Relaxed point defects in InGa2Sb3 (Cc)

Each is one defect in a periodic cell, named by the atoms that it adds and removes. Nearby atoms may have rearranged, and its site needn't be the most stable one. Unless it was free, the lattice is the bulk crystal's, which may come from another functional.

One interstitial In atom (Ga32In17Sb48, charge +3), relaxed in r2SCAN+rVV10:
97
Lattice="5.0536 0 -14.3962 -15.2797 0 -0.0123 -7.6398 13.2489 -0.0061" pbc="T T T"
Sb -7.62 5.245 -13.652
Sb -0.072 5.348 -13.582
Sb -3.812 12.035 -13.582
Sb -11.541 12.08 -13.586
Sb 0.086 1.069 -13.452
Sb -11.555 3.391 -13.455
Sb -11.529 7.712 -13.506
Sb -15.358 10.07 -13.466
Sb -7.683 10.192 -13.495
Sb -7.569 1.049 -13.449
Sb -3.839 3.42 -13.449
Sb -3.682 7.712 -13.42
In -8.784 7.677 -12.712
Ga -7.649 1.09 -10.797
Ga -0.012 1.113 -10.799
Ga -3.838 3.349 -10.79
Ga -11.502 3.351 -10.8
In -0.035 5.499 -10.791
Ga -11.573 7.727 -10.775
Ga -3.828 7.726 -10.779
Ga -15.319 9.997 -10.804
In -11.495 12.124 -10.797
In -3.841 12.129 -10.79
In -7.609 5.377 -10.741
Ga -7.635 10.08 -10.748
Sb -5.148 1.22 -9.989
Sb 2.488 1.212 -9.984
Sb -1.318 7.849 -9.99
Sb -9.022 3.149 -9.853
Sb -1.338 3.201 -9.874
Sb -12.669 5.513 -9.855
Sb -8.998 7.87 -9.893
Sb -12.831 9.844 -9.862
Sb -5.136 9.818 -9.864
Sb -16.472 12.168 -9.866
Sb -4.967 5.542 -9.837
Sb -8.855 12.216 -9.843
In -12.727 1.125 -7.203
In -5.089 1.127 -7.196
Ga -8.901 3.231 -7.191
Ga -1.26 3.248 -7.215
Ga -12.752 5.524 -7.205
Ga -5.076 5.492 -7.187
In -16.558 7.749 -7.21
Ga -12.75 9.877 -7.204
Ga -5.083 9.904 -7.202
Ga -16.543 12.144 -7.216
Ga -8.897 12.158 -7.196
In -8.88 7.713 -6.98
Sb -10.241 5.36 -6.402
Sb -2.559 5.388 -6.407
Sb -14.034 12.026 -6.412
Sb -6.395 12.028 -6.398
Sb -10.079 1.064 -6.269
Sb -2.437 1.085 -6.271
Sb -14.049 3.419 -6.287
Sb -6.413 3.417 -6.266
Sb -13.907 7.703 -6.273
Sb -6.194 7.702 -6.254
Sb -17.863 10.052 -6.293
Sb -10.242 10.061 -6.306
Ga -10.168 1.075 -3.627
Ga -2.523 1.113 -3.633
Ga -14.002 3.348 -3.632
Ga -6.359 3.358 -3.611
In -10.16 5.488 -3.599
In -2.536 5.457 -3.618
Ga -14.024 7.72 -3.627
Ga -6.358 7.716 -3.6
Ga -17.821 10.01 -3.637
Ga -10.154 9.985 -3.633
In -14.007 12.127 -3.623
In -6.359 12.115 -3.611
Sb -11.506 7.85 -2.868
Sb -3.819 7.834 -2.863
Sb -7.665 1.22 -2.813
Sb -0.023 1.214 -2.811
Sb -11.494 3.183 -2.728
Sb -3.864 3.177 -2.687
Sb -15.162 5.531 -2.699
Sb -7.518 5.534 -2.667
Sb -15.323 9.819 -2.713
Sb -7.67 9.813 -2.687
Sb -18.993 12.163 -2.681
Sb -11.338 12.166 -2.739
Ga -11.294 3.056 -0.1
Ga -15.293 5.438 -0.063
In -19.315 7.735 -0.12
In -11.309 7.736 -0.103
Ga -15.328 9.97 -0.065
Ga -11.292 12.29 -0.12
In -15.245 1.149 -0.046
In -7.599 1.127 -0.036
Ga -3.799 3.237 -0.044
Ga -7.628 5.519 -0.028
Ga -7.617 9.885 -0.036
Ga -19.089 12.14 -0.045

One Sb vacancy (Ga32In16Sb47, charge +3), relaxed in r2SCAN+rVV10:
95
Lattice="5.0536 0 -14.3962 -15.2797 0 -0.0123 -7.6398 13.2489 -0.0061" pbc="T T T"
Sb -0.06 5.402 -13.583
Sb -11.539 12.047 -13.584
Sb -3.893 12.027 -13.579
Sb -15.378 10.066 -13.457
Sb -7.624 1.04 -13.42
Sb 0.056 1.08 -13.43
Sb -11.573 3.373 -13.443
Sb -3.862 3.45 -13.432
Sb -3.686 7.691 -13.41
Sb -11.424 7.787 -13.418
Sb -7.788 10.116 -13.429
Ga -7.633 1.064 -10.766
Ga -0.03 1.099 -10.78
Ga -3.831 3.318 -10.768
Ga -11.531 3.38 -10.779
In -0.046 5.493 -10.794
Ga -11.547 7.713 -10.765
Ga -3.831 7.765 -10.762
Ga -15.308 9.997 -10.797
Ga -7.634 10.036 -10.77
In -11.475 12.106 -10.794
In -3.837 12.127 -10.791
In -7.664 5.523 -10.366
Sb -5.138 1.198 -9.972
Sb 2.485 1.215 -9.986
Sb -9.013 7.909 -10.029
Sb -1.318 7.851 -9.982
Sb -9.021 3.146 -9.894
Sb -12.818 9.833 -9.859
Sb -1.336 3.193 -9.85
Sb -12.69 5.536 -9.835
Sb -4.932 5.538 -9.841
Sb -5.156 9.84 -9.848
Sb -16.48 12.158 -9.844
Sb -8.841 12.177 -9.831
In -12.76 1.127 -7.202
In -5.108 1.127 -7.179
Ga -1.296 3.249 -7.187
Ga -8.929 3.261 -7.199
Ga -12.765 5.525 -7.185
Ga -5.105 5.522 -7.16
In -16.58 7.763 -7.2
In -8.929 7.753 -7.195
Ga -12.761 9.885 -7.197
Ga -5.112 9.885 -7.188
Ga -16.572 12.148 -7.192
Ga -8.933 12.147 -7.18
Sb -10.246 5.403 -6.419
Sb -2.581 5.4 -6.39
Sb -14.06 12.03 -6.404
Sb -6.419 12.025 -6.401
Sb -10.109 1.087 -6.269
Sb -14.078 3.424 -6.276
Sb -6.435 3.423 -6.271
Sb -13.928 7.711 -6.264
Sb -6.279 7.711 -6.261
Sb -10.265 10.045 -6.276
Sb -17.899 10.057 -6.278
Sb -2.461 1.078 -6.247
Ga -10.18 1.078 -3.616
Ga -2.58 1.088 -3.604
Ga -14.046 3.31 -3.624
Ga -6.372 3.362 -3.613
In -10.145 5.479 -3.631
In -2.584 5.484 -3.595
Ga -6.367 7.727 -3.612
Ga -14.051 7.771 -3.623
Ga -17.853 9.993 -3.625
Ga -10.186 9.99 -3.61
In -14.013 12.126 -3.617
In -6.374 12.1 -3.614
Sb -11.523 7.803 -2.855
Sb -7.676 1.224 -2.807
Sb -0.066 1.185 -2.815
Sb -3.858 7.846 -2.798
Sb -11.53 3.208 -2.718
Sb -3.883 3.183 -2.668
Sb -15.154 5.538 -2.706
Sb -7.52 5.541 -2.676
Sb -15.361 9.849 -2.692
Sb -7.694 9.81 -2.677
Sb -19.012 12.165 -2.674
Sb -11.372 12.152 -2.662
Ga -15.762 5.565 -0.168
In -15.296 1.107 -0.059
Ga -11.208 2.87 -0.139
In -11.224 8.167 -0.137
Ga -15.303 9.925 -0.057
In -7.627 1.111 -0.03
Ga -3.852 3.247 -0.017
Ga -7.603 5.524 -0.047
In -19.14 7.767 -0.027
Ga -7.63 9.906 -0.026
Ga -19.089 12.129 -0.033
Ga -11.448 12.173 -0.018

Ga in place of one Sb atom (Ga33In16Sb47, charge -2), relaxed in r2SCAN+rVV10:
96
Lattice="5.0536 0 -14.3962 -15.2797 0 -0.0123 -7.6398 13.2489 -0.0061" pbc="T T T"
In -10.207 1.161 -14.389
Ga -6.438 3.263 -14.4
Ga 1.259 3.259 -14.395
Ga -10.203 5.5 -14.392
Ga -2.596 5.522 -14.396
In -6.419 7.741 -14.398
In -14.04 7.754 -14.405
Ga -10.23 9.877 -14.402
Ga -2.591 9.892 -14.396
Ga -14.06 12.158 -14.404
Ga -6.401 12.155 -14.396
Sb -0.075 5.399 -13.597
Sb -11.537 12.026 -13.602
Sb -3.883 12.046 -13.584
Sb -3.924 3.425 -13.463
Sb -7.701 5.411 -13.537
Sb -11.387 7.693 -13.454
Sb -3.761 7.714 -13.452
Sb -15.369 10.049 -13.467
Sb -7.726 10.056 -13.47
Sb -7.564 1.078 -13.418
Sb 0.061 1.09 -13.447
Sb -11.549 3.432 -13.42
Ga -0.023 1.094 -10.784
Ga -3.873 3.371 -10.783
In -0.012 5.487 -10.794
Ga -11.475 7.71 -10.783
Ga -3.864 7.71 -10.789
Ga -15.326 9.99 -10.792
Ga -7.68 9.984 -10.797
In -11.504 12.133 -10.796
In -3.84 12.142 -10.771
Ga -7.782 1.269 -10.747
Ga -11.282 3.364 -10.736
In -7.809 5.275 -10.7
Sb -5.204 1.22 -10.03
Sb 2.495 1.266 -10.023
Sb -8.937 7.807 -10.043
Sb -1.342 7.829 -10.005
Ga -9.016 3.148 -9.868
Sb -1.361 3.195 -9.874
Sb -12.642 5.505 -9.88
Sb -5.081 5.547 -9.89
Sb -12.815 9.815 -9.884
Sb -5.173 9.828 -9.877
Sb -16.45 12.189 -9.883
Sb -8.849 12.163 -9.863
Ga -8.946 3.242 -7.44
In -12.725 1.13 -7.241
In -5.133 1.166 -7.233
Ga -1.292 3.256 -7.205
Ga -12.737 5.531 -7.226
Ga -5.131 5.503 -7.23
In -8.961 7.734 -7.246
In -16.583 7.754 -7.22
Ga -12.767 9.89 -7.216
Ga -5.13 9.875 -7.208
Ga -8.941 12.148 -7.208
Ga -16.599 12.168 -7.231
Sb -10.221 5.362 -6.424
Sb -2.614 5.4 -6.403
Sb -14.071 12.045 -6.42
Sb -6.42 12.038 -6.406
Sb -10.082 1.119 -6.262
Sb -2.48 1.084 -6.258
Sb -14.067 3.425 -6.287
Sb -6.499 3.433 -6.292
Sb -13.929 7.706 -6.267
Sb -6.302 7.694 -6.268
Sb -10.261 10.045 -6.282
Sb -17.905 10.056 -6.288
Ga -10.213 1.091 -3.621
Ga -2.557 1.102 -3.602
Ga -14.016 3.367 -3.62
Ga -6.376 3.369 -3.638
In -10.206 5.494 -3.64
In -2.557 5.485 -3.606
Ga -14.017 7.721 -3.612
Ga -6.384 7.717 -3.611
Ga -17.84 9.988 -3.625
Ga -10.2 9.992 -3.618
In -14.023 12.123 -3.625
In -6.377 12.12 -3.611
Sb -7.691 1.226 -2.805
Sb -0.042 1.221 -2.784
Sb -11.499 7.846 -2.8
Sb -3.865 7.839 -2.797
Sb -11.517 3.198 -2.672
Sb -3.889 3.194 -2.665
Sb -15.187 5.538 -2.657
Sb -7.557 5.532 -2.659
Sb -15.339 9.822 -2.677
Sb -7.7 9.821 -2.671
Sb -19.008 12.155 -2.661
Sb -11.372 12.166 -2.661
In -7.645 1.135 -0.007

In in place of one Sb atom (Ga32In17Sb47, charge -2), relaxed in r2SCAN+rVV10:
96
Lattice="5.0536 0 -14.3962 -15.2797 0 -0.0123 -7.6398 13.2489 -0.0061" pbc="T T T"
In -10.202 1.157 -14.396
Ga -10.204 5.504 -14.401
Ga -2.597 5.525 -14.398
Ga -2.589 9.89 -14.399
Ga -6.4 12.156 -14.404
Sb -7.692 5.424 -13.575
Sb -0.073 5.395 -13.608
Sb -11.535 12.022 -13.606
Sb -3.882 12.046 -13.593
Sb -7.548 1.054 -13.456
Sb 0.062 1.09 -13.453
Sb -11.566 3.432 -13.462
Sb -3.92 3.424 -13.465
Sb -11.385 7.697 -13.462
Sb -3.761 7.715 -13.453
Sb -15.367 10.04 -13.47
Sb -7.725 10.061 -13.47
Ga -0.041 1.09 -10.791
Ga -7.715 1.163 -10.798
Ga -11.406 3.374 -10.797
Ga -3.869 3.37 -10.786
In -0.03 5.488 -10.805
Ga -11.471 7.713 -10.794
Ga -3.847 7.725 -10.789
Ga -15.318 9.961 -10.798
Ga -7.671 10.008 -10.799
In -11.483 12.116 -10.8
In -3.83 12.144 -10.782
In -7.743 5.385 -10.748
Sb -5.169 1.199 -10.031
Sb 2.468 1.25 -10.033
Sb -8.937 7.848 -10.045
Sb -1.338 7.823 -10.005
In -9.018 3.152 -9.873
Sb -1.362 3.195 -9.877
Sb -12.669 5.528 -9.889
Sb -5.045 5.563 -9.888
Sb -12.811 9.813 -9.891
Sb -5.168 9.833 -9.882
Sb -16.441 12.148 -9.89
Sb -8.843 12.167 -9.864
In -12.718 1.136 -7.251
Ga -8.941 3.246 -7.309
In -5.132 1.163 -7.233
Ga -1.29 3.255 -7.21
Ga -12.734 5.531 -7.235
Ga -5.127 5.51 -7.228
In -8.951 7.735 -7.25
In -16.575 7.751 -7.224
Ga -12.759 9.89 -7.224
Ga -5.126 9.877 -7.215
Ga -16.589 12.168 -7.237
Ga -8.934 12.153 -7.214
Sb -10.228 5.385 -6.396
Sb -2.609 5.399 -6.406
Sb -14.064 12.041 -6.422
Sb -6.413 12.041 -6.414
Sb -2.477 1.084 -6.263
Sb -14.065 3.428 -6.298
Sb -6.475 3.437 -6.27
Sb -13.922 7.708 -6.274
Sb -6.297 7.699 -6.268
Sb -10.252 10.049 -6.295
Sb -17.898 10.053 -6.304
Sb -10.089 1.098 -6.233
Ga -10.218 1.072 -3.601
Ga -2.551 1.103 -3.608
Ga -14.009 3.367 -3.632
Ga -6.367 3.368 -3.628
In -10.214 5.51 -3.619
In -2.551 5.483 -3.611
Ga -14.015 7.725 -3.622
Ga -6.382 7.717 -3.612
Ga -17.834 9.976 -3.646
Ga -10.192 10 -3.634
In -14.019 12.125 -3.627
In -6.373 12.119 -3.619
Sb -7.69 1.225 -2.808
Sb -0.035 1.221 -2.792
Sb -3.861 7.834 -2.805
Sb -11.501 7.868 -2.808
Sb -11.513 3.195 -2.675
Sb -3.885 3.193 -2.676
Sb -15.181 5.538 -2.667
Sb -7.557 5.533 -2.66
Sb -15.338 9.823 -2.687
Sb -7.697 9.823 -2.675
Sb -19.005 12.128 -2.671
Sb -11.366 12.169 -2.668
In -7.646 1.13 -0.011
Ga -11.485 3.26 -0.009
Ga -3.803 3.255 -0.024
In -19.092 7.749 -0.016
In -11.467 7.758 -0.019
Ga -15.279 9.879 -0.015
Ga -19.106 12.133 -0.029
